Relaxed structures from a DFT study of an O vacancy near the interface of Al2O3 on GaN(0001)

They can include metastable forms and reference structures, such as a clean host or a free molecule. Learned potentials proposed many of the starting structures, and made any amorphous part.

A reaction's end (Al52Ga75H5N75O78, charge +1), relaxed in r2SCAN:
285
Lattice="11.4785 0 0 -0.4415 11.47 0 -0.3313 -0.3754 23.6772" pbc="T T T"
N 7.86 5.497 0.042
N 0.795 10.085 0.044
N 8.738 2.458 0.117
N 2.524 4.004 0.065
N 10.951 4.783 0.137
N 6.537 0.17 0.234
N 0.334 1.687 0.195
N 4.748 6.264 0.18
N 6.961 8.555 0.156
N 3.901 9.36 0.194
N 1.682 7.059 0.257
N 10.042 7.832 0.299
N 9.156 10.893 0.29
Ga 5.157 1.482 0.67
Ga 2.157 2.196 0.696
Ga 7.351 3.739 0.679
Ga 4.309 4.463 0.747
Ga 2.544 10.626 0.748
Ga 10.472 3.005 0.777
Ga 1.228 5.238 0.802
Ga 9.572 6.004 0.811
Ga 6.556 6.75 0.778
Ga 3.478 7.569 0.826
Ga 0.341 8.354 0.838
Ga 5.666 9.827 0.829
Ga 10.967 11.336 0.803
Ga 8.296 0.732 0.855
Ga 8.682 9.087 0.889
N 5.184 1.439 2.663
N 2.111 2.2 2.67
N 10.499 2.968 2.727
N 7.394 3.727 2.679
N 4.306 4.485 2.713
N 1.228 5.259 2.746
N 6.531 6.784 2.738
N 2.54 10.618 2.713
N 10.953 11.371 2.746
N 8.285 0.69 2.782
N 9.61 6.013 2.761
N 3.436 7.558 2.763
N 0.352 8.325 2.775
N 8.721 9.088 2.813
N 5.648 9.852 2.765
Ga 3.431 0.935 3.337
Ga 5.639 3.211 3.332
Ga 6.505 0.182 3.367
Ga 0.354 1.695 3.356
Ga 8.723 2.482 3.374
Ga 2.549 3.971 3.358
Ga 10.94 4.745 3.385
Ga 7.837 5.495 3.365
Ga 4.763 6.266 3.357
Ga 1.671 7.038 3.395
Ga 10.056 7.8 3.393
Ga 6.954 8.565 3.408
Ga 3.87 9.353 3.37
Ga 0.795 10.107 3.402
Ga 9.176 10.882 3.397
N 6.516 0.174 5.32
N 3.424 0.93 5.3
N 0.345 1.687 5.317
N 8.736 2.463 5.334
N 5.643 3.216 5.297
N 2.541 3.974 5.321
N 10.94 4.741 5.342
N 7.846 5.508 5.321
N 4.761 6.279 5.314
N 1.663 7.032 5.349
N 3.869 9.347 5.324
N 9.178 10.874 5.348
N 10.06 7.8 5.351
N 6.963 8.58 5.354
N 0.782 10.096 5.351
Ga 5.186 1.44 5.944
Ga 4.316 4.49 5.925
Ga 3.437 7.557 5.942
Ga 11.383 -0.09 5.977
Ga 8.283 0.674 5.964
Ga 2.103 2.191 5.968
Ga 10.504 2.955 5.975
Ga 7.403 3.729 5.957
Ga 1.223 5.245 5.977
Ga 9.607 6.012 5.963
Ga 6.53 6.787 5.954
Ga 0.343 8.31 5.983
Ga 8.739 9.086 5.971
Ga 5.635 9.864 5.962
Ga 2.549 10.621 5.959
N -0.087 -0.103 7.936
N 8.287 0.658 7.923
N 5.176 1.44 7.895
N 2.095 2.183 7.935
N 10.512 2.944 7.941
N 7.409 3.73 7.914
N 4.316 4.5 7.875
N 9.603 6.006 7.923
N 6.544 6.806 7.906
N 3.435 7.561 7.896
N 8.757 9.083 7.93
N 5.632 9.875 7.916
N 2.54 10.617 7.91
N 1.214 5.238 7.955
N 0.348 8.298 7.959
Ga 8.733 2.44 8.542
Ga 5.631 3.218 8.509
Ga 2.574 3.962 8.531
Ga 4.774 6.288 8.49
Ga 1.695 7.024 8.535
Ga 6.972 8.609 8.527
Ga 3.866 9.351 8.534
Ga 6.507 0.197 8.567
Ga 3.429 0.916 8.567
Ga 0.339 1.659 8.61
Ga 10.902 4.735 8.578
Ga 7.838 5.516 8.565
Ga 10.045 7.775 8.556
Ga 0.793 10.098 8.562
Ga 9.187 10.871 8.579
N 5.623 3.234 10.445
N 4.785 6.31 10.418
N 6.475 0.252 10.525
N 3.403 0.899 10.525
N 8.735 2.439 10.484
N 2.603 3.956 10.496
N 7.814 5.524 10.538
N 10.056 7.741 10.547
N 6.987 8.663 10.468
N 3.852 9.359 10.475
N 0.804 10.041 10.544
N 9.21 10.875 10.532
N 0.329 1.614 10.606
N 10.874 4.73 10.564
N 1.714 6.994 10.551
Ga 7.386 3.703 11.048
Ga 1.222 5.177 11.011
Ga 0.355 8.246 10.98
Ga 2.114 2.179 11.142
Ga 10.468 2.908 11.14
Ga 4.377 4.547 11.065
Ga 6.512 6.864 11.089
Ga 3.506 7.579 11.093
Ga 8.764 9.111 11.114
Ga 5.623 9.924 11.08
Ga 8.272 0.663 11.193
Ga 5.12 1.514 11.188
Ga 2.549 10.594 11.202
Ga 9.535 5.995 11.287
Ga -0.526 11.261 11.298
H 8.325 0.588 12.728
O 1.134 4.887 12.844
O 7.306 3.325 12.868
O 4.816 4.784 12.904
O 6.591 7.393 12.855
O 3.891 7.515 12.899
O 5.299 10.031 12.889
O 4.672 1.978 12.985
O 1.842 2.298 12.98
O 9.099 8.954 12.951
O 10.406 2.943 13.091
H 0.444 7.553 13.133
O -0.278 10.653 13.102
O 2.525 10.769 13.08
O 9.088 6.154 13.152
Al 8.143 7.666 13.699
Al 5.617 3.319 13.758
Al 0.574 3.409 13.752
Al 5.296 8.426 13.821
Al 8.725 2.91 13.897
Al 4.096 6.068 13.906
Al 0.931 6.201 13.978
Al 4.117 10.931 13.99
Al 10.407 9.351 14.221
Al 1.12 11.066 14.308
Al 2.994 2.303 14.367
O 8.655 1.354 14.783
O 2.508 6.118 14.763
O -0.25 5.232 14.89
Al 9.397 5.754 14.937
O 6.96 8.654 14.863
O 5.564 0.509 15.013
O 4.157 3.574 14.984
O 4.272 9.452 14.998
O 5.093 6.875 15.08
O 9.653 7.695 15.103
O 3.121 0.647 15.153
O 0.444 0.71 15.226
O 6.674 3.003 15.226
O 8.968 4.056 15.162
O 0.621 9.49 15.171
O 1.472 3.043 15.269
O 9.361 10.344 15.297
Al 10.156 0.588 15.421
Al 7.031 1.211 15.621
O 7.557 5.996 15.652
Al 7.887 9.685 15.991
Al 6.495 7.341 16.143
Al 7.46 4.266 16.271
Al 4.522 0.858 16.516
Al 2.513 6.531 16.484
Al 0.715 2.043 16.63
O 7.201 11.13 16.608
Al 4.324 3.957 16.714
Al -0.087 5.202 16.689
Al 4.105 9.207 16.691
O 10.373 1.636 16.802
O 0.781 6.733 16.781
O 2.661 8.24 16.803
Al 0.93 8.869 16.845
O 9.765 5.874 16.948
Al 9.566 7.645 17.058
O 7.93 8.302 17.102
O 6.148 1.504 17.23
O 3.797 2.365 17.276
O 5.908 4.548 17.346
O 3.197 5.209 17.41
O 5.339 8.078 17.369
O 10.71 8.931 17.432
O 0.233 3.689 17.484
O 4.014 10.789 17.492
O 8.51 3.873 17.755
Al 9.502 2.483 18.039
Al 7.106 0.411 18.122
O 1.535 1.403 18.12
O 1.519 9.794 18.424
Al 9.053 5.391 18.709
O 8.499 1.198 18.754
Al 3.302 2.313 18.979
O 9.662 7.223 19.007
Al 5.071 7.69 19.082
Al 10.284 9.358 19.115
Al 1.554 -0.05 19.159
Al 5.885 4.644 19.184
O 5.912 10.823 19.299
O -0.622 11.065 19.284
Al 0.337 3.509 19.361
O 2.167 3.676 19.403
O 10.716 4.99 19.401
Al 2.924 5.333 19.387
O 4.641 6.018 19.403
O 1.647 6.646 19.422
O 3.74 8.824 19.428
O 8.69 10.15 19.372
Al 4.104 10.658 19.399
O 10.566 2.252 19.454
O 3.393 0.589 19.601
Al 1.93 8.453 19.645
Al 9.88 0.54 19.689
O 4.823 3.265 19.661
O 7.524 5.212 19.705
Al -0.223 6.685 19.836
O 6.5 8.114 19.946
Al 7.124 9.703 19.883
O 0.092 8.509 20.08
O 1.583 -0.304 21.122
O 6.737 2.084 21.337
O 0.524 3.645 21.3
O 3.037 5.164 21.307
O 3.973 10.617 21.342
O 9.342 0.652 21.415
O 3.407 2.283 21.544
O 5.797 4.774 21.536
O 2.03 8.63 21.469
Al 5.242 2.938 21.553
O 8.96 3.863 21.579
O 10.763 6.314 21.56
Al 3.153 0.454 21.68
Al 7.593 5.136 21.656
O 8.013 6.924 21.73
O 4.828 7.642 21.742
O 7.249 9.768 21.65
Al 2.232 3.649 21.841
O 10.027 9.269 21.753
Al 0.475 9.587 21.777
Al 8.345 2.142 21.911
Al 10.602 4.517 21.941
Al 6.629 8.078 21.897
Al 4.476 5.899 22
Al 3.653 8.995 22.018
Al 8.772 10.492 22.148
Al 9.618 7.532 22.153
H 6.244 -0.237 22.89
H -0.024 1.29 22.851
H 1.353 6.712 22.914
N 5.26 2.862 23.648
N 3.087 0.509 23.652

A reaction's end (Al52Ga75H5N75O78, charge +1), relaxed in r2SCAN:
285
Lattice="11.4785 0 0 -0.4415 11.47 0 -0.3313 -0.3754 23.6772" pbc="T T T"
N 7.864 5.501 0.041
N 0.797 10.091 0.048
N 8.739 2.46 0.119
N 2.527 4.008 0.065
N 10.955 4.784 0.134
N 6.54 0.173 0.239
N 0.336 1.688 0.198
N 4.751 6.269 0.183
N 6.964 8.558 0.155
N 3.904 9.365 0.194
N 1.684 7.061 0.256
N 10.045 7.836 0.297
N 9.159 10.897 0.292
Ga 5.161 1.487 0.674
Ga 2.158 2.199 0.702
Ga 7.354 3.742 0.683
Ga 4.313 4.465 0.75
Ga 10.475 3.006 0.781
Ga 1.23 5.239 0.805
Ga 9.577 6.005 0.811
Ga 6.56 6.753 0.781
Ga 3.479 7.574 0.828
Ga 0.343 8.356 0.841
Ga 5.668 9.828 0.835
Ga 2.548 10.631 0.752
Ga 10.968 11.339 0.812
Ga 8.299 0.733 0.862
Ga 8.685 9.089 0.893
N 5.183 1.433 2.666
N 2.11 2.192 2.674
N 10.5 2.961 2.73
N 7.395 3.721 2.681
N 4.306 4.479 2.713
N 1.227 5.252 2.746
N 6.532 6.779 2.74
N 2.539 10.613 2.714
N 8.287 0.682 2.788
N 9.611 6.007 2.76
N 3.435 7.554 2.762
N 0.352 8.32 2.775
N 8.722 9.083 2.816
N 5.648 9.845 2.771
N 10.952 11.364 2.752
Ga 3.43 0.926 3.345
Ga 5.639 3.204 3.335
Ga 6.505 0.176 3.372
Ga 0.353 1.686 3.365
Ga 8.724 2.475 3.378
Ga 2.548 3.963 3.361
Ga 10.94 4.738 3.39
Ga 7.84 5.488 3.368
Ga 4.762 6.261 3.357
Ga 1.671 7.032 3.396
Ga 10.056 7.793 3.398
Ga 6.956 8.559 3.415
Ga 3.867 9.348 3.377
Ga 0.795 10.1 3.407
Ga 9.177 10.873 3.41
N 6.514 0.16 5.323
N 3.419 0.91 5.307
N 0.342 1.665 5.325
N 8.734 2.446 5.337
N 5.641 3.2 5.298
N 2.537 3.956 5.321
N 10.936 4.724 5.346
N 7.846 5.492 5.324
N 4.756 6.265 5.312
N 1.659 7.018 5.344
N 3.862 9.335 5.328
N 10.056 7.784 5.352
N 6.963 8.566 5.362
N 0.779 10.079 5.351
N 9.179 10.855 5.362
Ga 5.18 1.423 5.949
Ga 4.312 4.474 5.923
Ga 6.525 6.769 5.95
Ga 3.43 7.542 5.946
Ga 8.281 0.657 5.968
Ga 2.099 2.172 5.973
Ga 10.504 2.935 5.98
Ga 7.401 3.712 5.96
Ga 1.221 5.233 5.981
Ga 9.607 5.999 5.973
Ga 0.341 8.295 5.99
Ga 8.741 9.065 5.989
Ga 5.627 9.85 5.962
Ga 2.536 10.602 5.979
Ga 10.947 11.356 5.999
N 8.282 0.636 7.928
N 5.166 1.416 7.899
N 2.088 2.155 7.938
N 10.511 2.909 7.945
N 7.406 3.705 7.918
N 4.311 4.476 7.87
N 9.603 5.986 7.934
N 6.534 6.778 7.899
N 3.425 7.54 7.893
N 0.342 8.272 7.945
N 5.621 9.857 7.914
N 2.515 10.586 7.932
N 1.212 5.217 7.951
N 8.756 9.051 7.956
N -0.522 11.325 7.961
Ga 8.732 2.416 8.548
Ga 5.623 3.195 8.508
Ga 2.567 3.937 8.523
Ga 4.758 6.265 8.482
Ga 6.951 8.58 8.504
Ga 3.852 9.328 8.535
Ga 6.499 0.176 8.566
Ga 3.416 0.885 8.577
Ga 0.338 1.621 8.622
Ga 10.905 4.704 8.568
Ga 7.834 5.496 8.559
Ga 1.676 7.014 8.561
Ga 10.078 7.748 8.599
Ga 0.78 10.028 8.643
Ga 9.186 10.854 8.575
N 5.615 3.209 10.445
N 4.776 6.281 10.408
N 6.468 0.232 10.524
N 3.392 0.865 10.537
N 8.734 2.409 10.495
N 2.601 3.914 10.483
N 7.8 5.495 10.536
N 1.716 6.96 10.523
N 6.94 8.629 10.454
N 3.839 9.336 10.477
N 9.197 10.846 10.546
N 0.322 1.564 10.623
N 10.876 4.689 10.551
N 10.063 7.715 10.582
N 0.784 9.936 10.619
Ga 7.38 3.673 11.038
Ga 1.233 5.158 10.975
Ga 8.724 9.067 10.96
Ga 10.476 2.874 11.143
Ga 4.362 4.522 11.055
Ga 6.49 6.828 11.083
Ga 3.483 7.547 11.071
Ga 5.593 9.91 11.07
Ga 8.259 0.637 11.2
Ga 5.106 1.492 11.186
Ga 2.105 2.15 11.15
Ga 9.535 5.952 11.241
Ga 2.518 10.555 11.211
Ga -0.518 11.191 11.316
Ga 0.402 8.115 11.421
H 8.31 0.546 12.736
H 9.741 8.064 12.656
O 1.159 4.928 12.814
O 7.312 3.33 12.866
O 4.806 4.79 12.894
O 6.533 7.361 12.855
O 3.874 7.517 12.886
O 9.115 8.769 12.939
O 5.287 10.035 12.884
O 4.677 1.974 12.988
O 1.84 2.334 12.985
O 10.421 2.975 13.096
O 9.1 6.148 13.147
O 2.518 10.788 13.094
O -0.311 10.632 13.161
Al 5.614 3.33 13.743
Al 0.59 3.49 13.754
Al 0.904 6.362 13.81
Al 7.996 7.482 13.825
Al 5.244 8.434 13.806
Al 8.743 2.929 13.881
Al 4.059 6.068 13.897
Al 4.117 10.959 13.984
Al 10.507 9.329 14.347
Al 1.135 11.089 14.323
Al 2.984 2.331 14.371
O 2.452 6.186 14.723
O 8.66 1.377 14.776
O -0.19 5.295 14.851
Al 9.492 5.762 14.914
O 6.937 8.665 14.853
O 5.574 0.523 15.014
O 4.153 3.608 14.972
O 4.258 9.472 14.996
O 8.986 4.086 15.142
O 5.054 6.874 15.092
O 9.725 7.712 15.118
O 0.45 0.716 15.241
O 3.127 0.679 15.161
O 6.675 3.037 15.221
O 0.667 9.521 15.234
O 1.469 3.067 15.272
O 9.346 10.342 15.266
Al 10.159 0.595 15.406
O 7.576 6.088 15.474
Al 7.038 1.237 15.616
Al 7.881 9.685 15.987
Al 6.461 7.355 16.148
Al 7.483 4.314 16.218
Al 2.5 6.558 16.448
Al 4.53 0.884 16.512
Al 0.712 2.058 16.623
O 7.211 11.136 16.604
Al 4.337 4 16.696
Al -0.055 5.229 16.663
Al 4.1 9.236 16.691
O 10.368 1.644 16.791
O 0.778 6.768 16.841
O 2.672 8.254 16.825
O 9.767 5.873 16.907
Al 0.947 8.873 16.896
Al 9.589 7.647 17.075
O 7.934 8.278 17.074
O 6.163 1.524 17.223
O 3.82 2.403 17.266
O 5.937 4.64 17.3
O 3.198 5.241 17.381
O 5.343 8.115 17.371
O 10.705 8.965 17.438
O 0.226 3.708 17.466
O 4.017 10.816 17.492
O 8.504 3.895 17.724
Al 9.5 2.504 18.022
Al 7.114 0.424 18.116
O 1.542 1.428 18.116
O 1.523 9.812 18.445
O 8.501 1.219 18.748
Al 9.065 5.391 18.703
Al 3.314 2.34 18.966
O 9.667 7.209 18.978
Al 5.071 7.714 19.084
Al 10.297 9.4 19.12
Al 1.564 -0.021 19.167
Al 5.899 4.674 19.162
Al 0.346 3.524 19.346
O 5.917 10.841 19.297
O -0.616 11.1 19.291
O 10.565 2.277 19.44
O 2.175 3.701 19.38
O 10.724 4.997 19.393
Al 2.932 5.354 19.379
O 4.649 6.037 19.384
O 1.657 6.662 19.443
O 3.743 8.846 19.436
O 8.693 10.166 19.362
Al 4.109 10.68 19.402
O 3.399 0.614 19.596
O 4.839 3.294 19.636
Al 9.882 0.571 19.687
O 7.536 5.219 19.697
Al 1.935 8.466 19.66
Al -0.216 6.692 19.829
O 6.506 8.132 19.942
Al 7.129 9.722 19.886
O 0.088 8.518 20.073
O 1.589 -0.284 21.125
O 6.741 2.099 21.33
O 0.536 3.657 21.289
O 3.05 5.171 21.302
O 3.976 10.635 21.341
O 9.344 0.665 21.413
O 3.42 2.303 21.534
Al 5.251 2.957 21.547
O 5.803 4.79 21.534
O 2.029 8.651 21.476
O 8.965 3.871 21.577
O 10.763 6.321 21.551
Al 3.16 0.472 21.686
Al 7.6 5.145 21.658
O 8.018 6.935 21.724
O 4.83 7.653 21.737
O 10.032 9.283 21.75
O 7.256 9.78 21.651
Al 2.24 3.663 21.845
Al 0.478 9.607 21.788
Al 8.345 2.153 21.915
Al 10.609 4.522 21.938
Al 6.634 8.088 21.898
Al 4.481 5.909 22.007
Al 3.658 9.01 22.02
Al 9.624 7.541 22.152
Al 8.777 10.505 22.152
H 6.247 -0.235 22.895
H -0.021 1.29 22.854
H 1.354 6.713 22.913
N 5.265 2.868 23.646
N 3.091 0.517 23.652

A reaction's end (Al52Ga75H5N75O78, charge +1), relaxed in HSE06:
285
Lattice="11.4785 0 0 -0.4415 11.47 0 -0.3313 -0.3754 23.6772" pbc="T T T"
N 7.859 5.498 0.047
N 0.794 10.086 0.048
N 8.738 2.458 0.123
N 2.524 4.004 0.064
N 10.952 4.783 0.139
N 6.537 0.171 0.239
N 0.334 1.687 0.201
N 4.747 6.266 0.181
N 6.96 8.556 0.158
N 3.9 9.36 0.192
N 1.681 7.06 0.262
N 10.042 7.832 0.298
N 9.156 10.894 0.288
Ga 5.157 1.482 0.672
Ga 2.157 2.197 0.697
Ga 7.351 3.739 0.68
Ga 4.308 4.465 0.747
Ga 2.544 10.626 0.748
Ga 10.473 3.006 0.781
Ga 1.228 5.238 0.802
Ga 9.573 6.004 0.809
Ga 6.555 6.752 0.777
Ga 3.477 7.571 0.827
Ga 0.34 8.354 0.84
Ga 5.664 9.828 0.829
Ga 10.967 11.337 0.805
Ga 8.296 0.73 0.856
Ga 8.682 9.087 0.887
N 5.184 1.441 2.665
N 2.111 2.202 2.671
N 10.499 2.97 2.73
N 7.394 3.728 2.681
N 4.305 4.487 2.713
N 1.228 5.26 2.747
N 6.53 6.786 2.737
N 2.54 10.62 2.714
N 10.953 11.372 2.748
N 8.285 0.691 2.783
N 9.61 6.014 2.761
N 3.435 7.56 2.764
N 0.351 8.327 2.777
N 8.721 9.09 2.812
N 5.647 9.853 2.766
Ga 3.431 0.936 3.337
Ga 5.638 3.213 3.331
Ga 6.505 0.183 3.367
Ga 0.354 1.697 3.357
Ga 8.722 2.483 3.373
Ga 2.549 3.973 3.358
Ga 10.94 4.748 3.385
Ga 7.838 5.497 3.363
Ga 4.763 6.268 3.356
Ga 1.671 7.04 3.395
Ga 10.055 7.802 3.393
Ga 6.953 8.566 3.406
Ga 3.87 9.355 3.37
Ga 0.795 10.109 3.402
Ga 9.175 10.883 3.397
N 6.516 0.176 5.32
N 3.424 0.933 5.301
N 0.346 1.691 5.317
N 8.735 2.465 5.334
N 5.642 3.219 5.296
N 2.541 3.976 5.321
N 10.94 4.744 5.342
N 7.846 5.511 5.319
N 4.761 6.282 5.314
N 3.869 9.35 5.324
N 9.178 10.877 5.347
N 1.663 7.035 5.35
N 10.059 7.802 5.351
N 6.963 8.582 5.352
N 0.782 10.099 5.351
Ga 5.187 1.443 5.943
Ga 4.316 4.493 5.925
Ga 3.438 7.56 5.941
Ga 11.383 -0.086 5.975
Ga 8.283 0.677 5.962
Ga 2.103 2.193 5.968
Ga 10.504 2.958 5.973
Ga 7.402 3.733 5.954
Ga 1.223 5.247 5.976
Ga 9.607 6.014 5.961
Ga 6.53 6.79 5.953
Ga 0.343 8.313 5.982
Ga 8.738 9.089 5.969
Ga 5.635 9.866 5.96
Ga 2.55 10.624 5.957
N -0.088 -0.097 7.934
N 8.288 0.662 7.922
N 5.177 1.444 7.894
N 2.095 2.187 7.935
N 10.513 2.949 7.939
N 7.408 3.734 7.911
N 4.315 4.504 7.875
N 9.603 6.008 7.921
N 6.543 6.81 7.905
N 3.436 7.563 7.897
N 8.755 9.088 7.927
N 5.632 9.878 7.914
N 2.542 10.621 7.908
N 1.214 5.241 7.954
N 0.348 8.302 7.961
Ga 8.733 2.446 8.537
Ga 5.631 3.223 8.506
Ga 2.573 3.966 8.532
Ga 4.775 6.29 8.49
Ga 1.697 7.024 8.53
Ga 10.04 7.778 8.548
Ga 6.971 8.613 8.525
Ga 3.866 9.355 8.531
Ga 6.507 0.199 8.563
Ga 3.43 0.921 8.565
Ga 0.339 1.664 8.609
Ga 10.903 4.738 8.577
Ga 7.838 5.52 8.563
Ga 0.795 10.107 8.554
Ga 9.187 10.875 8.575
N 5.623 3.239 10.441
N 4.787 6.312 10.419
N 6.476 0.254 10.521
N 3.403 0.904 10.522
N 8.736 2.449 10.477
N 2.602 3.963 10.497
N 7.815 5.528 10.536
N 10.056 7.746 10.54
N 6.987 8.668 10.466
N 3.851 9.363 10.474
N 0.806 10.05 10.537
N 9.212 10.877 10.529
N 0.329 1.62 10.606
N 10.875 4.736 10.563
N 1.714 6.998 10.55
Ga 0.355 8.255 10.938
Ga 7.385 3.707 11.047
Ga 1.22 5.182 11.017
Ga 2.115 2.185 11.145
Ga 10.467 2.914 11.14
Ga 4.377 4.548 11.068
Ga 6.514 6.869 11.087
Ga 3.508 7.582 11.091
Ga 8.765 9.115 11.112
Ga 5.622 9.928 11.079
Ga 8.274 0.672 11.178
Ga 5.123 1.518 11.182
Ga 2.551 10.601 11.201
Ga 9.535 6.001 11.284
Ga -0.525 11.266 11.294
H 8.339 0.618 12.719
O 1.13 4.886 12.848
O 7.303 3.326 12.864
O 4.805 4.776 12.913
O 6.598 7.401 12.852
O 3.897 7.513 12.894
O 9.106 8.953 12.947
O 5.293 10.029 12.888
O 4.684 1.97 12.975
O 1.845 2.305 12.983
O 10.403 2.945 13.089
O -0.274 10.652 13.098
O 2.524 10.771 13.08
O 9.089 6.161 13.151
H 0.446 7.544 13.176
Al 8.148 7.669 13.698
Al 5.612 3.306 13.759
Al 0.57 3.409 13.753
Al 5.299 8.426 13.82
Al 8.716 2.909 13.896
Al 4.103 6.074 13.904
Al 0.935 6.19 13.994
Al 4.113 10.928 13.991
Al 10.411 9.352 14.218
Al 1.116 11.064 14.308
Al 2.981 2.298 14.381
O 8.657 1.353 14.782
O 2.52 6.108 14.766
O -0.252 5.218 14.892
Al 9.394 5.756 14.937
O 6.966 8.655 14.86
O 5.559 0.507 15.012
O 4.16 3.548 14.995
O 4.275 9.451 14.999
O 5.101 6.884 15.072
O 9.645 7.694 15.104
O 3.119 0.643 15.155
O 0.442 0.707 15.226
O 6.681 2.999 15.221
O 8.959 4.061 15.154
O 0.617 9.492 15.174
O 1.463 3.035 15.271
O 9.366 10.345 15.292
Al 10.157 0.588 15.419
Al 7.031 1.206 15.616
O 7.555 5.995 15.667
Al 7.897 9.681 15.984
Al 6.499 7.348 16.139
Al 7.462 4.263 16.272
Al 4.525 0.85 16.516
Al 2.515 6.521 16.487
Al 0.712 2.036 16.634
O 7.209 11.126 16.597
Al 4.329 3.941 16.723
Al -0.091 5.193 16.688
Al 4.103 9.199 16.69
O 10.376 1.631 16.8
O 0.784 6.718 16.771
O 2.657 8.232 16.8
Al 0.928 8.861 16.843
O 9.765 5.869 16.944
Al 9.561 7.637 17.06
O 7.93 8.306 17.099
O 6.153 1.49 17.224
O 3.803 2.352 17.289
O 5.91 4.532 17.352
O 3.204 5.201 17.412
O 5.336 8.071 17.369
O 10.71 8.917 17.435
O 0.229 3.683 17.487
O 4.015 10.781 17.491
O 8.516 3.868 17.752
Al 9.508 2.479 18.037
Al 7.114 0.398 18.111
O 1.53 1.402 18.127
O 1.511 9.786 18.424
O 8.505 1.187 18.744
Al 9.055 5.381 18.711
Al 3.305 2.311 18.99
O 9.659 7.205 19.001
Al 5.068 7.69 19.084
Al 10.293 9.363 19.113
Al 1.556 -0.054 19.161
Al 5.885 4.642 19.188
O 5.916 10.817 19.292
O -0.622 11.066 19.288
Al 0.337 3.503 19.361
O 2.167 3.673 19.41
O 10.718 4.983 19.402
Al 2.927 5.329 19.389
O 4.643 6.017 19.404
O 1.646 6.644 19.422
O 3.735 8.822 19.428
O 8.698 10.144 19.384
Al 4.105 10.653 19.396
O 10.563 2.249 19.456
O 3.391 0.583 19.601
Al 1.924 8.449 19.645
Al 9.879 0.538 19.691
O 4.822 3.268 19.669
O 7.526 5.2 19.707
Al -0.228 6.678 19.832
Al 7.127 9.702 19.886
O 6.492 8.118 19.952
O 0.086 8.501 20.08
O 1.584 -0.309 21.122
O 6.738 2.098 21.348
O 0.525 3.646 21.3
O 3.042 5.16 21.307
O 3.97 10.614 21.338
O 9.335 0.651 21.416
O 3.406 2.279 21.542
O 5.798 4.777 21.54
O 2.026 8.63 21.467
Al 5.243 2.944 21.56
O 8.961 3.863 21.589
O 10.756 6.311 21.557
Al 3.152 0.449 21.68
Al 7.594 5.133 21.66
O 8.01 6.923 21.732
O 4.825 7.642 21.745
O 7.253 9.764 21.652
Al 2.234 3.648 21.838
O 10.033 9.267 21.759
Al 0.476 9.588 21.781
Al 8.344 2.144 21.92
Al 10.602 4.516 21.942
Al 6.627 8.077 21.9
Al 4.477 5.899 22.002
Al 3.649 8.994 22.015
Al 8.775 10.489 22.146
Al 9.616 7.53 22.152
H 6.244 -0.238 22.898
H -0.026 1.291 22.86
H 1.351 6.714 22.922
N 3.088 0.51 23.653
N 5.259 2.864 23.654
